Relaxed surfaces of SiW2 (I4/mcm)

Miller indices refer to the conventional cell with roughly a = 6.0 Å, c = 4.9 Å. A slab's termination, or an adsorbate's site, needn't be the most stable one. Unless it was free, the lattice is the bulk crystal's, which may come from another functional.

A (211) slab (8 Si and 16 W atoms), relaxed in RPBE:
24
Lattice="4.9122 0 0 -1.177 7.6881 0 0 0 22.9974" pbc="T T F"
Si 1.937 5.129 7.275
W 0.67 0.813 7.819
W -0.569 5.731 7.973
W 2.976 2.813 8.116
Si 0.514 3.369 8.135
W 1.81 7.438 8.403
Si 4.299 1.496 9.79
W 1.882 4.901 9.932
W 1.811 1.898 10.348
W -0.586 6.916 10.26
W 4.294 3.855 10.659
Si 1.866 7.344 10.909
Si 0.625 5.591 12.088
W 4.286 1.393 12.339
W 1.856 3.35 12.649
W 3.076 6.019 12.738
W 1.785 0.347 13.065
Si 4.281 3.751 13.207
W 0.68 5.497 14.595
Si 3.153 1.878 14.862
W 0.691 2.435 14.881
W 3.059 7.205 15.025
W 2.997 4.435 15.179
Si 1.73 0.118 15.722

A (211) slab with CO added as an adsorbate (1 C, 1 O, 16 Si and 32 W atoms), relaxed in RPBE with the first 24 atoms held:
50
Lattice="3.7352 7.6881 0 -6.0892 7.6881 0 0 0 22.9974" pbc="T T F"
Si -2.975 5.129 6.025
Si 1.937 5.129 6.025
W -5.419 8.501 6.569
W -0.507 8.501 6.569
W -0.569 5.731 6.723
W -1.746 13.419 6.723
W -1.936 2.813 6.866
Si 0.514 3.369 6.885
W -3.113 10.501 6.866
Si -0.663 11.057 6.885
W -3.102 7.438 7.153
W 1.81 7.438 7.153
Si -0.613 1.496 8.54
Si -1.79 9.184 8.54
W -3.03 4.901 8.682
W 1.882 4.901 8.682
W -0.586 6.916 9.01
W -1.763 14.604 9.01
W -4.278 9.586 9.098
W 0.634 9.586 9.098
W -0.619 3.855 9.409
W -1.796 11.543 9.409
Si -3.047 7.344 9.659
Si 1.866 7.344 9.659
Si -4.289 5.575 10.836
Si 0.623 5.577 10.836
W -0.626 1.386 11.078
W -1.804 9.092 11.084
W -4.236 11.03 11.447
W 0.672 11.024 11.414
W -1.843 6.007 11.472
W -3.011 13.707 11.459
W -4.317 8 11.792
W 0.599 8.026 11.814
Si -0.626 3.727 11.978
Si -1.824 11.452 11.984
W -4.24 5.489 13.344
W 0.689 5.496 13.314
Si -2.931 9.554 13.479
Si 1.967 9.57 13.606
W -0.485 10.093 13.637
W 3.085 7.212 13.742
W 0.688 2.432 13.781
W -1.856 7.195 13.76
W -1.915 4.464 13.937
W -3.103 12.164 14.045
Si -4.337 7.807 14.46
Si 0.552 7.802 14.466
C 1.455 3.388 15.345
O -3.842 11.617 16.127

A (211) slab with CO added as an adsorbate (1 C, 1 O, 16 Si and 32 W atoms), relaxed in RPBE with the first 24 atoms held:
50
Lattice="3.7352 7.6881 0 -6.0892 7.6881 0 0 0 22.9974" pbc="T T F"
Si -2.975 5.129 6.025
Si 1.937 5.129 6.025
W -5.419 8.501 6.569
W -0.507 8.501 6.569
W -0.569 5.731 6.723
W -1.746 13.419 6.723
W -1.936 2.813 6.866
Si 0.514 3.369 6.885
W -3.113 10.501 6.866
Si -0.663 11.057 6.885
W -3.102 7.438 7.153
W 1.81 7.438 7.153
Si -0.613 1.496 8.54
Si -1.79 9.184 8.54
W -3.03 4.901 8.682
W 1.882 4.901 8.682
W -0.586 6.916 9.01
W -1.763 14.604 9.01
W -4.278 9.586 9.098
W 0.634 9.586 9.098
W -0.619 3.855 9.409
W -1.796 11.543 9.409
Si -3.047 7.344 9.659
Si 1.866 7.344 9.659
Si -4.285 5.584 10.837
Si 0.621 5.581 10.836
W -0.627 1.387 11.081
W -1.803 9.079 11.087
W -4.232 11.04 11.414
W 0.687 11.031 11.407
W -1.84 6.01 11.48
W -3.009 13.706 11.471
W -4.311 8.02 11.799
W 0.602 8.02 11.815
Si -0.615 3.731 11.985
Si -1.804 11.437 11.956
W -4.231 5.487 13.347
W 0.675 5.518 13.333
Si -2.939 9.567 13.537
Si 1.969 9.566 13.584
W -0.487 10.111 13.633
W 3.062 7.207 13.75
W 0.677 2.422 13.765
W -1.853 7.209 13.76
W -1.927 4.436 13.941
W -3.093 12.143 13.92
Si -4.352 7.797 14.458
Si 0.55 7.815 14.475
C 0.89 3.098 15.669
O 1.022 3.41 16.791

A (332) slab (14 Si and 28 W atoms), relaxed in RPBE:
42
Lattice="8.4885 0 0 0 8.5474 0 0 0 22.2186" pbc="T T F"
Si 4.312 3.336 7.288
Si 8.421 3.336 7.288
W 6.366 4.854 7.576
W 5.13 7.449 7.634
W 7.603 7.449 7.634
W 6.366 1.742 7.652
Si 0.222 1.11 8.314
Si 4.022 1.11 8.314
W 2.122 2.76 8.659
W 0.75 5.314 8.713
W 3.495 5.314 8.713
W 2.122 8.006 8.706
W 6.366 0.375 9.918
W 5.002 3.079 9.866
W 7.731 3.079 9.866
W 6.366 5.975 9.857
Si 4.259 7.478 9.921
Si 8.474 7.478 9.921
W 2.122 3.846 11.047
W 0.753 1.015 11.109
W 3.492 1.015 11.109
Si 4.261 5.288 11.109
Si 8.472 5.288 11.109
W 2.122 6.731 11.171
W 6.366 1.654 12.301
Si 4.259 3.099 12.298
Si 8.474 3.099 12.298
W 6.366 4.602 12.361
W 5.002 7.498 12.353
W 7.731 7.498 12.353
W 2.122 2.571 13.512
W 0.75 5.263 13.506
W 3.495 5.263 13.506
W 2.122 7.817 13.56
Si 0.222 0.919 13.905
Si 4.022 0.919 13.905
W 6.366 0.287 14.566
W 5.13 3.128 14.584
W 7.603 3.128 14.584
W 6.366 5.722 14.642
Si 4.312 7.24 14.93
Si 8.421 7.24 14.93

A (332) slab with CO added as an adsorbate (1 C, 1 O, 14 Si and 28 W atoms), relaxed in RPBE with the first 24 atoms held:
44
Lattice="8.4885 0 0 0 8.5474 0 0 0 22.2186" pbc="T T F"
Si 4.312 3.336 6.038
Si 8.421 3.336 6.038
W 6.366 4.854 6.326
W 6.366 1.742 6.402
W 5.13 7.449 6.384
W 7.603 7.449 6.384
Si 0.222 1.11 7.064
Si 4.022 1.11 7.064
W 2.122 2.76 7.409
W 0.75 5.314 7.463
W 3.495 5.314 7.463
W 2.122 8.006 7.456
W 5.002 3.079 8.616
W 7.731 3.079 8.616
W 6.366 5.975 8.607
W 6.366 0.375 8.668
Si 4.259 7.478 8.671
Si 8.474 7.478 8.671
W 2.122 3.846 9.797
W 0.753 1.015 9.859
W 3.492 1.015 9.859
Si 4.261 5.288 9.859
Si 8.472 5.288 9.859
W 2.122 6.731 9.921
Si 4.256 3.09 11.033
Si 8.474 3.1 11.047
W 6.379 1.634 11.107
W 6.362 4.576 11.081
W 5.002 7.498 11.116
W 7.728 7.48 11.101
W 0.739 5.244 12.249
W 2.125 2.612 12.303
W 3.512 5.255 12.26
W 2.127 7.852 12.292
Si 0.208 0.922 12.581
Si 4.038 0.934 12.641
W 5.088 3.141 13.319
W 6.341 5.819 13.288
W 6.357 0.265 13.435
W 7.622 3.093 13.426
Si 8.456 7.247 13.675
Si 4.263 7.259 13.696
C 6.819 1.999 14.877
O 6.438 1.098 15.64

A (332) slab with CO added as an adsorbate (1 C, 1 O, 14 Si and 28 W atoms), relaxed in RPBE with the first 24 atoms held:
44
Lattice="8.4885 0 0 0 8.5474 0 0 0 22.2186" pbc="T T F"
Si 4.312 3.336 6.038
Si 8.421 3.336 6.038
W 6.366 4.854 6.326
W 6.366 1.742 6.402
W 5.13 7.449 6.384
W 7.603 7.449 6.384
Si 0.222 1.11 7.064
Si 4.022 1.11 7.064
W 2.122 2.76 7.409
W 0.75 5.314 7.463
W 3.495 5.314 7.463
W 2.122 8.006 7.456
W 5.002 3.079 8.616
W 7.731 3.079 8.616
W 6.366 5.975 8.607
W 6.366 0.375 8.668
Si 4.259 7.478 8.671
Si 8.474 7.478 8.671
W 2.122 3.846 9.797
W 0.753 1.015 9.859
W 3.492 1.015 9.859
Si 4.261 5.288 9.859
Si 8.472 5.288 9.859
W 2.122 6.731 9.921
Si 8.467 3.088 11.026
W 6.348 1.633 11.118
Si 4.266 3.096 11.067
W 6.369 4.587 11.082
W 5.004 7.464 11.093
W 7.726 7.48 11.089
W 2.103 2.578 12.268
W 0.738 5.248 12.267
W 3.512 5.249 12.257
W 2.108 7.824 12.31
Si 4.035 0.932 12.53
Si 0.189 0.914 12.628
W 7.62 3.147 13.284
W 6.343 5.787 13.32
W 5.108 3.17 13.445
W 6.342 0.307 13.488
Si 8.426 7.247 13.695
Si 4.271 7.272 13.671
C 5.719 1.556 14.909
O 5.062 2.405 15.545
